Relaxed structures: amorphous SiO2/HfO2 with an oxide layer of 50% Ta and 50% Zr

Each slab has the added oxide between SiO2 below and HfO2 above. Learned potentials melted, quenched and relaxed it. DFT then relaxed only its middle, for up to 12 steps.

A slab (Hf24O114Si24Ta4Zr4), relaxed in r2SCAN:
170
Lattice="10.5 0 0 0 10.5 0 0 0 30" pbc="T T F"
O 0.84 8.941 5.457
O 9.098 7.178 5.7
O 3.725 9.862 5.721
O 5.346 7.885 5.777
O 6.382 10.398 5.911
O 1.665 0.791 6.024
O 8.989 4.465 5.962
O 8.192 1.866 6.117
O 2.261 3.598 6.189
O 4.191 5.452 6.153
O 6.791 5.821 6.177
Si 9.937 8.491 6.236
Si 2.143 9.735 6.162
Si 5.168 9.394 6.344
O 8.937 9.77 6.326
Si 8.383 5.905 6.447
Si 7.77 0.373 6.625
Si 5.375 6.476 6.575
Si 1.586 2.216 6.786
Si 9.028 3.075 6.814
O 0.037 2.566 6.992
Si 2.922 4.879 6.981
O 1.899 6.135 7.219
O 2.336 8.826 7.523
O 10.449 7.977 7.691
Si 1.474 7.513 7.999
O 5.347 9.317 7.973
O 8.534 5.994 8.072
O 7.542 0.557 8.221
O 2.355 1.893 8.173
O 5.153 6.781 8.172
O 8.458 3.424 8.312
O 3.437 4.273 8.411
Si 5.214 8.133 9.087
Si 2.932 2.97 9.226
Si 8.52 4.809 9.182
O 1.69 7.315 9.579
O 4.533 2.635 9.707
Si 7.801 0.739 9.814
O 6.928 4.577 9.845
O 3.879 8.61 9.87
O 9.398 0.547 10.19
O 6.36 7.821 10.197
O 1.327 9.81 10.194
O 7.145 2.123 10.298
Si 5.991 3.255 10.288
O 9.629 4.986 10.326
O 1.897 3.321 10.399
Si 2.364 8.549 10.424
O 6.944 10.194 10.666
Si 0.181 0.042 11.084
Si 6.639 8.833 11.443
O 0.926 1.308 11.767
O 5.436 3.481 11.823
Si 1.397 2.827 11.851
Si 9.912 5.09 11.936
O 2.442 8.313 11.993
O 0.531 6.137 12.349
O 5.306 8.901 12.342
O 10.227 9.61 12.339
O 0.052 3.625 12.44
O 7.911 8.528 12.411
O 8.499 5.294 12.681
O 3.596 5.621 12.655
O 2.489 3.118 13.015
O 8.31 0.619 13.152
Si 8.867 9.561 13.229
Ta 4.527 4.169 13.275
Zr 2.118 6.914 13.293
O 7.581 3.155 13.832
O 6.029 5.223 13.834
Si 7.577 4.787 13.912
Si 5.009 9.256 13.889
O 4.428 0.244 14.062
Si 8.247 1.764 14.278
O 1.037 7.917 14.612
O 3.926 8.217 14.595
O 6.428 9.01 14.648
O 4.545 2.983 14.772
Zr 1.052 3.247 14.784
O 9.091 9.26 14.843
O 2.279 5.196 14.873
O 9.67 2.176 14.991
O 8.204 5.413 15.265
O 2.047 1.817 15.404
O 7.341 1.136 15.533
Hf 3.951 1.319 15.678
Zr 0.377 8.849 16.125
Hf 7.364 9.364 16.301
O 2.316 9.863 16.258
O 1.012 4.055 16.637
Ta 3.607 8.534 16.555
O 5.057 10.035 16.553
Ta 2.65 5.448 16.734
O 4.268 6.652 16.737
O 9.721 7.252 16.887
O 1.957 7.399 17.023
O 7.137 7.408 17.026
Zr 8.375 1.981 17.104
O 8.99 3.849 17.08
Ta 8.354 5.798 17.139
O 9.214 0.127 17.204
O 3.858 4.187 17.227
O 4.414 1.78 17.688
O 6.675 5.144 18.025
O 6.754 1.966 18.345
O 0.649 9.157 18.262
O 6.935 9.541 18.346
O 4.329 8.615 18.405
O 1.218 1.882 18.542
Hf 0.207 3.783 18.53
O 1.678 5.385 18.522
Hf 5.613 6.966 18.555
Hf 5.136 0.119 18.669
Hf 5.189 3.624 18.73
O 9.559 5.522 18.729
Hf 0.332 7.236 18.888
Hf 10.423 0.331 19.061
O 9.276 2.317 19.079
O 4.402 5.658 19.399
O 9.248 7.979 19.758
O 3.712 0.392 19.945
O 3.631 3.403 20.011
Hf 2.429 1.77 20.223
Hf 7.699 8.991 20.223
O 8.851 0.182 20.301
Hf 7.611 1.88 20.269
Hf 2.636 5.264 20.324
O 6.315 7.483 20.34
O 6.311 0.29 20.542
O 6.316 3.43 20.497
O 1.097 3.772 20.514
O 1.364 6.923 20.555
O 1.015 0.356 20.693
O 2.295 1.933 22.309
O 7.543 1.944 22.301
O 2.296 5.439 22.308
O 7.546 5.431 22.301
O 2.293 8.936 22.309
O 7.541 8.932 22.3
O 5.017 1.938 22.496
O 10.269 1.938 22.495
O 5.02 5.436 22.494
O 10.272 5.438 22.5
O 5.015 8.938 22.497
O 10.267 8.938 22.495
Hf 0.886 0.187 22.791
Hf 6.133 0.187 22.784
Hf 0.889 3.687 22.792
Hf 6.14 3.687 22.786
Hf 0.888 7.188 22.793
Hf 6.135 7.187 22.783
Hf 3.554 1.935 23.891
Hf 8.801 1.937 23.885
Hf 3.557 5.435 23.889
Hf 8.801 5.434 23.887
Hf 3.551 8.935 23.892
Hf 8.799 8.935 23.884
O 7.509 0.188 24.249
O 2.26 0.186 24.263
O 4.703 0.187 24.316
O 9.95 0.186 24.313
O 2.265 3.688 24.261
O 4.707 3.686 24.314
O 7.512 3.689 24.262
O 9.954 3.685 24.315
O 2.263 7.188 24.265
O 4.705 7.185 24.313
O 7.511 7.184 24.253
O 9.951 7.188 24.317

A slab (Hf24O114Si24Ta4Zr4), relaxed in r2SCAN:
170
Lattice="10.5 0 0 0 10.5 0 0 0 30" pbc="T T F"
O 9.739 0.756 5.397
O 1.187 9.284 5.527
O 9.006 8.667 5.725
O 8.738 3.546 5.824
O 8.251 6.157 5.809
Si 10.173 9.781 5.983
O 3.973 8.956 6.126
O 6.047 0.08 6.242
O 2.245 6.961 6.184
Si 9.345 2.083 6.308
O 5.645 2.652 6.334
O 3.972 4.904 6.333
O 6.487 8.022 6.395
Si 2.411 8.58 6.399
Si 8.047 7.609 6.522
Si 8.325 4.835 6.746
Si 5.438 9.182 6.802
O 3.032 2.526 6.852
Si 6.451 1.424 7.046
O 0.265 2.458 6.974
Si 4.377 3.445 6.965
Si 2.793 5.747 7.112
O 8.058 1.578 7.168
Si 1.647 2.975 7.606
O 1.712 4.614 7.584
O 6.914 4.845 7.592
O 10.213 9.863 7.604
O 9.506 5.06 7.858
O 2.159 9.079 7.935
O 8.411 7.379 8.131
O 3.34 6.514 8.425
O 5.422 9.258 8.445
O 4.755 3.789 8.526
O 0.404 7.352 8.528
Si 0.667 8.96 8.548
O 5.941 1.275 8.579
Si 9.608 6.411 8.757
O 1.731 2.239 9.036
Si 6.05 4.673 8.973
Si 6.104 10.412 9.446
O 5.462 5.978 9.693
O 7.761 10.307 9.824
Si 3.891 6.313 9.937
O 10.496 9.369 9.979
O 7.007 3.975 10.088
O 9.308 6.184 10.283
Si 1.279 1.778 10.51
Si 9.29 10.358 10.504
O 10.194 1.27 10.586
O 5.078 0.096 10.677
O 3.061 5.155 10.765
O 3.886 7.679 10.79
O 2.34 0.624 10.984
O 1.405 3.101 11.428
Si 3.812 0.358 11.683
Si 7.289 4.073 11.686
Si 1.973 4.565 11.828
Si 9.648 5.779 11.802
O 0.736 5.594 11.943
O 8.845 4.393 12.029
O 9.015 9.925 12.057
Si 4.561 8.103 12.219
O 6.159 8.42 12.195
O 6.382 5.275 12.32
O 6.913 2.69 12.404
O 4.12 1.68 12.557
O 3.75 9.485 12.59
O 9.112 6.956 12.749
O 4.387 6.782 13.188
O 2.551 4.393 13.336
Hf 7.703 8.121 13.392
Si 5.612 5.794 13.668
Zr 9.722 0.203 13.786
Hf 5.563 2.292 13.756
O 9.162 2.009 14.299
O 1.138 0.187 14.422
O 5.907 0.48 14.38
O 5.129 4.422 14.438
O 6.669 6.784 14.459
O 8.607 9.404 14.619
Ta 2.636 3.631 15.075
O 4.008 2.294 15.345
O 1.064 3.019 15.542
O 1.525 8.312 15.493
O 6.873 2.816 15.654
O 4.435 8.462 15.713
Si 1.465 9.947 15.805
Zr 4.847 10.433 15.937
Ta 8.731 2.767 15.952
O 9.084 4.551 16.176
O 3.305 4.613 16.563
O 9.37 7.104 16.669
Zr 5.26 3.572 16.8
O 6.2 5.463 16.842
O 0.135 9.87 16.782
O 2.711 10.419 16.756
Ta 0.536 7.711 16.983
Hf 5.406 7.541 17.136
O 6.252 9.533 17.054
O 9.124 1.529 17.283
O 5.365 1.443 17.425
O 1.55 6.261 17.544
Hf 8.091 5.688 17.6
O 7.16 7.378 18.274
O 7.774 3.932 18.47
O 4.225 6.488 18.495
O 1.248 3.873 18.641
Ta 2.702 5.091 18.649
O 4.436 8.937 18.631
Zr 9.749 0.155 18.674
O 4.293 3.791 18.653
O 0.935 8.643 18.697
Hf 6.009 10.482 18.885
O 7.987 9.8 19.035
Hf 2.681 10.091 19.012
O 1.2 0.91 19.317
O 9.441 6.694 19.607
O 4.027 0.827 19.712
O 6.481 1.627 19.94
O 9.417 1.648 19.959
O 2.301 6.261 20.146
Hf 0.752 2.764 20.222
Hf 7.906 3.049 20.237
Hf 7.822 7.959 20.158
Hf 4.615 2.674 20.321
Hf 4.551 7.59 20.301
Hf 0.628 7.529 20.374
O 6.233 6.726 20.588
O 2.704 3.565 20.727
O 2.61 8.965 20.691
O 6.017 9.218 20.652
O 6.125 3.925 20.839
O 9.715 3.981 20.791
O 9.729 9.028 20.763
O 0.878 2.671 22.397
O 4.403 2.672 22.4
O 7.891 2.669 22.403
O 0.893 7.922 22.395
O 4.413 7.923 22.393
O 7.903 7.92 22.398
O 0.895 5.197 22.595
O 4.401 5.198 22.596
O 7.897 5.2 22.601
O 0.894 10.449 22.588
O 4.399 10.451 22.586
O 7.897 10.451 22.595
Hf 2.646 4.091 22.88
Hf 6.149 4.085 22.889
Hf 9.643 4.085 22.886
Hf 2.647 9.34 22.873
Hf 6.149 9.336 22.877
Hf 9.645 9.335 22.879
Hf 0.89 1.423 23.98
Hf 4.395 1.421 23.981
Hf 7.893 1.422 23.988
Hf 0.899 6.674 23.981
Hf 4.404 6.676 23.98
Hf 7.901 6.676 23.988
O 2.638 2.721 24.347
O 2.654 7.974 24.344
O 2.644 0.281 24.398
O 6.141 0.276 24.404
O 9.646 0.276 24.406
O 6.143 2.719 24.366
O 9.637 2.719 24.364
O 2.65 5.534 24.404
O 6.148 5.531 24.412
O 9.652 5.529 24.41
O 6.154 7.973 24.356
O 9.65 7.972 24.358

A slab (Hf24O114Si24Ta4Zr4), relaxed in r2SCAN:
170
Lattice="10.5 0 0 0 10.5 0 0 0 29" pbc="T T F"
O 8.508 2.124 5.088
O 2.84 7.321 5.138
O 8 7.351 5.099
O 0.157 7.94 5.056
O 0.565 1.267 5.243
O 5.884 2.443 5.328
O 5.411 6.386 5.303
O 2.162 9.77 5.252
O 3.276 1.653 5.459
O 7.429 4.682 5.456
O 9.048 9.944 5.454
Si 1.643 8.293 5.635
Si 9.534 1 5.721
Si 9.2 8.319 5.705
Si 7.337 3.072 5.762
Si 6.974 6.236 5.775
Si 1.981 0.748 5.868
Si 3.934 6.487 5.997
O 3.195 5.057 6.223
Si 4.66 1.943 6.277
O 4.979 0.571 7.093
O 1.437 8.235 7.232
O 9.583 1.3 7.325
O 9.196 7.953 7.308
O 7.467 2.858 7.37
O 4.41 3.12 7.367
O 7.012 6.582 7.376
O 4.149 7.168 7.439
O 1.915 0.639 7.513
Si 3.121 4.091 7.51
O 1.792 3.168 7.643
O 7.395 0.229 7.94
Si 8.22 1.629 8.128
Si 5.835 0.018 8.346
Si 8.152 7.243 8.336
Si 1.863 1.843 8.605
O 5.418 9.016 8.729
O 3.303 4.867 8.936
Si 4.469 7.72 8.888
Si 1.49 8.016 8.881
O 8.864 5.984 9.092
O 0.892 6.547 9.248
O 3.23 1.855 9.432
O 3.02 8.125 9.445
O 8.338 2.363 9.544
O 7.832 8.288 9.544
O 0.661 1.685 9.629
O 5.616 0.953 9.659
O 5.152 6.49 9.748
O 0.124 4.142 9.904
Si 10.206 5.683 9.945
O 0.733 9.014 9.933
O 5.337 3.596 9.971
Si 4.475 5.023 10.034
Si 4.617 2.103 10.156
O 8.289 0.209 10.679
Si 0.46 2.829 10.788
Si 8.006 9.147 10.931
Si 8.365 1.763 11.037
O 9.936 5.93 11.538
O 4.161 4.979 11.622
Si 0.477 9.071 11.568
O 9.724 2.316 11.71
O 1.773 2.933 11.664
O 9.367 8.757 11.715
O 4.338 2.033 11.753
O 6.69 9.058 11.831
O 7.187 2.292 11.987
O 1.106 10.418 12.187
O 4.017 8.083 12.377
O 0.947 7.792 12.515
Zr 5.731 3.437 12.559
Zr 2.444 1.334 12.814
Si 10.395 6.608 12.926
O 6.361 5.317 13.081
Hf 4.488 6.377 13.104
Zr 5.282 9.359 13.229
O 3.846 0.151 13.584
O 9.1 6.922 13.914
O 0.629 5.677 14.074
O 3.307 5.545 14.34
O 5.734 7.578 14.297
O 2.007 2.431 14.357
O 5.454 2.888 14.362
Hf 7.213 6.324 14.749
O 6.446 10.184 14.801
Zr 1.994 4.284 15.088
O 8.771 4.685 15.618
O 6.075 5.113 15.836
Hf 10.089 6.357 15.871
O 8.866 10.472 16.051
Ta 5.367 3.454 16.227
Ta 7.045 0.441 16.303
O 7.513 2.412 16.273
O 10.26 2.424 16.293
O 3.583 3.732 16.319
O 8.171 7.248 16.282
Si 8.909 3.307 16.469
O 5.109 1.345 16.574
O 0.882 5.054 16.587
O 0.56 8.09 16.699
Hf 10.478 10.042 17.008
O 1.779 0.839 17.292
O 3.67 9.256 17.379
Ta 3.653 0.557 17.546
O 5.831 7.285 17.665
O 6.646 9.947 17.854
O 5.806 3.627 18.143
O 9.156 3.599 18.086
Hf 0.543 2.546 18.26
O 9.424 6.255 18.254
Hf 7.662 7.457 18.284
O 9.315 8.902 18.269
O 2.242 3.476 18.548
O 2.392 6.662 18.572
Hf 4.181 7.588 18.584
O 10.235 0.703 18.695
Hf 0.528 7.335 18.848
O 4.33 0.773 19.226
O 7.298 5.828 19.527
O 4.474 5.827 19.648
Ta 5.865 4.398 19.838
Hf 9.216 4.713 19.814
Hf 2.57 4.879 19.826
Hf 5.972 10.203 19.909
Hf 9.151 10.063 19.962
O 7.592 0.756 20.135
O 0.591 5.728 20.073
O 7.53 8.645 20.148
O 0.149 3.183 20.169
O 4.497 8.652 20.163
O 0.379 8.659 20.29
O 4.187 3.504 20.38
O 7.526 3.506 20.371
O 2.324 4.572 21.961
O 5.821 4.579 21.959
O 9.322 4.573 21.956
O 2.325 9.821 21.96
O 5.822 9.828 21.957
O 9.319 9.824 21.957
O 9.322 7.296 22.148
O 2.321 2.044 22.153
O 9.323 2.047 22.153
O 5.821 2.051 22.151
O 2.321 7.293 22.154
O 5.822 7.301 22.158
Hf 0.573 3.16 22.442
Hf 4.071 3.164 22.442
Hf 7.572 3.165 22.44
Hf 0.572 8.41 22.44
Hf 4.07 8.413 22.444
Hf 7.572 8.415 22.441
Hf 2.321 0.574 23.544
Hf 5.821 0.578 23.541
Hf 9.32 0.575 23.543
Hf 2.321 5.824 23.546
Hf 5.821 5.827 23.546
Hf 9.321 5.827 23.54
O 0.571 4.53 23.914
O 4.073 4.532 23.917
O 7.572 4.533 23.914
O 0.57 9.78 23.911
O 4.073 9.782 23.918
O 7.572 9.783 23.916
O 0.571 1.722 23.972
O 4.071 1.724 23.968
O 7.57 1.725 23.966
O 0.569 6.973 23.969
O 4.069 6.973 23.973
O 7.574 6.975 23.968

A slab (Hf24O114Si24Ta4Zr4), relaxed in r2SCAN:
170
Lattice="10.5 0 0 0 10.5 0 0 0 30" pbc="T T F"
O 0.076 7.246 5.391
O 2.615 6.814 5.566
O 7.717 6.801 5.92
O 3.907 4.44 5.971
O 1.752 9.341 6.032
O 5.443 2.107 6.057
O 6.523 4.466 6.108
Si 1.427 7.761 6.142
O 3.986 0.092 6.217
O 5.176 6.732 6.209
Si 9.23 7.217 6.32
Si 3.738 6.014 6.399
O 6.92 10.473 6.403
Si 5.208 3.607 6.534
O 9.103 8.836 6.505
Si 5.449 0.635 6.737
Si 6.545 5.991 6.676
Si 2.524 10.424 6.964
O 1.488 1.186 7.19
Si 8.323 10.082 7.173
O 9.348 0.839 7.375
O 10.342 3.313 7.404
O 9.539 5.99 7.364
O 1.266 7.563 7.759
Si 0.108 1.765 7.885
O 3.376 6.123 7.984
O 5.057 3.62 8.151
Si 10.142 4.735 8.184
O 6.45 5.825 8.326
O 5.37 0.556 8.356
O 2.964 9.984 8.483
O 7.96 9.428 8.6
O 1.083 5.178 8.795
Si 2.001 6.512 8.755
Si 5.653 4.68 9.214
Si 4.172 0.146 9.362
O 0.06 1.894 9.471
O 9.189 4.453 9.49
O 6.7 3.769 10.015
O 4.034 1.508 10.221
O 4.494 5.19 10.218
O 2.211 7.234 10.171
Si 8.347 9.432 10.174
O 4.698 9.518 10.46
O 9.757 10.168 10.51
O 8.56 7.888 10.611
Si 0.241 0.917 10.729
Si 8.102 4.199 10.656
O 1.817 0.644 10.789
O 7.174 10.055 11.12
O 2.754 3.378 11.339
Si 2.919 1.735 11.364
Si 3.724 4.676 11.529
O 7.771 5.548 11.469
O 8.412 3.025 11.723
Si 5.797 9.318 11.655
Si 7.773 7.103 11.79
Si 2.095 7.25 11.789
O 6.275 7.744 11.88
O 0.06 1.694 12.116
O 2.918 5.895 12.236
O 0.544 6.93 12.191
O 2.569 8.579 12.55
O 4.864 4.332 12.66
O 3.158 1.244 12.863
Si 9.419 2.541 12.886
O 5.263 9.827 13.108
O 8.596 7.228 13.198
O 10.104 3.913 13.466
Si 10.186 7.387 13.477
O 0.011 8.923 13.848
Zr 2.814 10.085 13.944
O 8.936 1.528 14.032
O 2.421 3.799 14.366
Ta 4.272 4.242 14.434
O 7.51 9.685 14.618
O 0.156 6.332 14.711
Ta 0.726 4.356 14.926
Zr 9.371 10.25 14.9
O 3.949 8.659 15.063
Ta 5.686 9.656 15.121
O 1.38 0.346 15.229
O 4.247 0.579 15.21
O 5.299 2.977 15.17
O 4.272 5.718 15.511
O 0.077 2.97 15.909
O 6.04 7.92 16.07
O 9.339 8.051 16.088
O 7.152 5.142 16.323
O 2.059 7.76 16.495
O 1.324 5.224 16.627
Hf 3.999 7.37 16.691
O 6.056 0.1 16.802
O 9.656 0.254 16.816
Hf 4.743 1.81 16.791
Hf 7.686 7.04 16.847
Ta 0.347 7.078 16.793
Zr 0.937 1.398 16.886
O 2.838 2.559 17.047
O 9.44 5.939 17.606
O 5.428 3.558 17.742
Si 6.748 4.499 17.768
Hf 2.495 4.333 18.262
O 4.563 8.452 18.339
O 3.746 5.96 18.363
O 0.302 8.176 18.39
O 7.717 8.477 18.405
O 0.667 3.052 18.511
O 7.931 3.617 18.523
O 6.868 6.024 18.538
O 4.535 0.937 18.647
O 0.792 0.457 18.71
O 7.753 0.61 18.913
Zr 9.441 9.885 18.922
Hf 6.003 9.952 18.916
Hf 9.757 4.441 19.081
O 1.074 5.514 19.272
O 2.867 3.37 19.945
Hf 4.401 7.161 20.021
Hf 0.567 7.242 20.232
Hf 7.565 7.19 20.241
Hf 0.818 1.776 20.257
Hf 7.658 2.125 20.297
Hf 4.329 2.017 20.357
O 9.341 8.426 20.433
O 6.005 8.478 20.381
O 5.992 3.11 20.458
O 9.52 3.08 20.529
O 2.505 7.503 20.467
O 9.351 5.85 20.578
O 5.966 0.568 20.729
O 9.656 0.556 20.675
O 2.519 0.832 20.802
O 5.911 5.978 20.802
O 0.729 1.769 22.386
O 4.22 1.768 22.385
O 7.726 1.764 22.383
O 0.733 7.016 22.367
O 4.216 7.016 22.368
O 7.726 7.01 22.365
O 0.728 4.486 22.578
O 4.228 4.487 22.579
O 7.727 4.482 22.569
O 0.731 9.74 22.569
O 4.226 9.741 22.569
O 7.728 9.736 22.562
Hf 2.478 0.36 22.866
Hf 5.978 0.354 22.861
Hf 9.479 0.354 22.862
Hf 2.477 5.604 22.857
Hf 5.978 5.598 22.852
Hf 9.478 5.597 22.852
Hf 7.728 8.262 23.948
Hf 0.728 3.017 23.973
Hf 4.228 3.017 23.972
Hf 7.728 3.015 23.969
Hf 0.73 8.264 23.953
Hf 4.226 8.265 23.954
O 2.477 1.721 24.348
O 5.978 1.719 24.339
O 9.477 1.717 24.341
O 2.476 6.971 24.332
O 5.976 6.97 24.319
O 9.479 6.967 24.32
O 2.478 4.166 24.392
O 5.981 4.163 24.391
O 9.474 4.162 24.39
O 2.478 9.414 24.385
O 5.98 9.41 24.38
O 9.476 9.407 24.378

A slab (Hf24O114Si24Ta4Zr4), relaxed in r2SCAN:
170
Lattice="10.5 0 0 0 10.5 0 0 0 30" pbc="T T F"
O 3.287 2.171 5.532
O 3.533 9.895 5.476
O 1.272 0.677 5.565
O 3.229 7.18 5.825
O 9.991 2.781 5.919
O 2.45 4.68 6.042
Si 2.821 0.724 6.079
O 5.011 3.895 6.219
O 9.232 0.253 6.268
Si 0.002 1.269 6.326
O 7.404 2.807 6.375
Si 3.462 3.5 6.438
Si 3.416 8.642 6.506
Si 2.376 6.126 6.737
Si 8.826 3.444 6.846
O 8.62 5.064 6.945
O 0.836 6.633 6.898
Si 6.089 3.212 7.223
O 1.993 8.897 7.302
O 4.726 8.61 7.439
O 7.237 9.408 7.393
O 6.768 6.92 7.639
Si 8.752 9.887 7.567
O 3.221 0.674 7.685
O 9.786 8.64 7.74
Si 0.744 7.982 7.829
O 0.48 1.343 7.885
O 5.498 1.942 8.045
O 3.233 3.182 8.038
Si 7.53 5.58 8.061
Si 6.188 8.374 8.057
O 6.457 4.384 8.274
O 3.021 6.167 8.251
O 9.069 2.975 8.388
Si 3.953 1.817 8.587
O 8.807 0.345 8.886
Si 9.789 1.639 8.945
O 1.116 7.592 9.361
O 8.3 5.63 9.523
O 6.119 8.74 9.626
Si 2.555 6.889 9.658
O 3.696 7.947 10.032
O 3.648 1.474 10.105
O 10.42 1.907 10.382
Si 4.989 8.529 10.77
O 7.32 3.617 11.017
Si 8.357 4.881 10.974
O 2.389 6.003 10.967
O 1.821 3.607 11.42
Si 4.237 0.95 11.514
O 5.72 1.561 11.538
Si 0.337 2.953 11.535
O 9.773 4.202 11.451
O 4.467 9.85 11.548
O 5.675 7.533 11.816
O 7.912 6.02 12.046
Si 6.717 2.644 12.147
Si 2.321 4.958 12.175
O 3.232 1.376 12.703
O 0.531 1.977 12.832
Si 6.828 6.972 12.793
O 3.772 4.87 12.878
O 7.858 1.817 12.981
O 5.879 3.492 13.206
O 1.28 5.307 13.364
O 7.588 8.194 13.552
Si 1.895 1.573 13.657
Si 5.076 4.739 13.802
O 5.986 6.064 13.836
O 2.752 7.513 14.333
O 10.294 7.617 14.426
O 1.734 0.167 14.451
O 2.147 2.78 14.722
O 8.14 3.863 14.675
Ta 8.158 1.945 14.844
O 8.764 10.462 14.88
Zr 1.307 6.385 14.983
Ta 8.728 8.352 15.096
Zr 3.118 9.289 15.073
O 9.989 2.142 15.442
O 4.822 4.366 15.367
O 5.03 9.776 15.385
O 6.323 1.859 15.63
O 8.21 6.57 15.588
Si 8.53 5 15.777
O 10.159 4.885 15.963
Zr 1.092 3.329 16.288
O 2.16 5.147 16.528
O 10.159 9.043 16.47
Ta 10.027 0.373 16.611
Ta 5.29 3.211 16.785
O 2.673 8.785 16.826
O 7.5 8.912 16.758
Zr 6.13 10.461 16.801
O 8.242 1.23 16.932
O 3.952 1.961 16.93
O 7.583 4.557 17.027
O 1.135 1.34 17.081
O 6.409 2.614 18.311
O 4.487 4.129 18.279
O 4.568 10.263 18.335
O 1.787 3.361 18.382
O 1.549 6.939 18.526
O 9.648 0.078 18.555
Hf 2.736 1.468 18.632
Hf 2.719 5.271 18.606
O 4.11 6.849 18.612
O 6.859 6.814 18.624
O 9.352 6.827 18.61
O 9.304 3.345 18.73
Hf 2.83 8.486 18.824
Hf 8 8.456 18.844
O 7.069 10.351 18.792
Hf 8.144 5.203 18.885
O 1.877 10.257 18.863
Hf 8.113 1.621 19.059
Hf 5.375 3.327 20.114
Hf 5.432 6.769 20.101
Hf 0.229 6.868 20.129
Hf 0.259 3.373 20.16
O 6.638 4.904 20.196
O 1.357 5.094 20.194
Hf 0.344 10.322 20.221
Hf 5.527 10.322 20.162
O 1.355 1.677 20.253
O 4.034 1.658 20.29
O 6.587 8.535 20.351
O 6.627 1.65 20.536
O 1.365 8.528 20.455
O 4.092 8.666 20.537
O 9.316 8.672 20.489
O 4.057 5.058 20.572
O 9.351 5.134 20.614
O 9.368 1.565 20.658
O 5.194 3.357 22.236
O 5.195 6.858 22.232
O 10.445 10.35 22.25
O 5.193 10.359 22.235
O 10.446 3.351 22.252
O 10.446 6.853 22.253
O 2.669 3.357 22.434
O 7.92 3.359 22.441
O 2.666 6.856 22.43
O 7.922 6.861 22.441
O 2.666 10.354 22.431
O 7.918 10.363 22.442
Hf 3.786 1.606 22.717
Hf 9.037 1.609 22.736
Hf 3.785 5.109 22.716
Hf 9.037 5.109 22.737
Hf 3.784 8.606 22.714
Hf 9.036 8.612 22.735
Hf 1.206 3.353 23.831
Hf 6.447 3.36 23.824
Hf 1.204 6.854 23.831
Hf 6.447 6.861 23.821
Hf 1.204 10.352 23.83
Hf 6.445 10.362 23.824
O 2.356 1.603 24.249
O 5.155 1.613 24.192
O 10.414 1.603 24.205
O 2.352 5.108 24.249
O 5.154 5.114 24.191
O 10.409 5.102 24.21
O 2.353 8.601 24.249
O 5.154 8.611 24.188
O 10.409 8.61 24.209
O 7.597 1.613 24.259
O 7.594 5.111 24.254
O 7.594 8.612 24.255
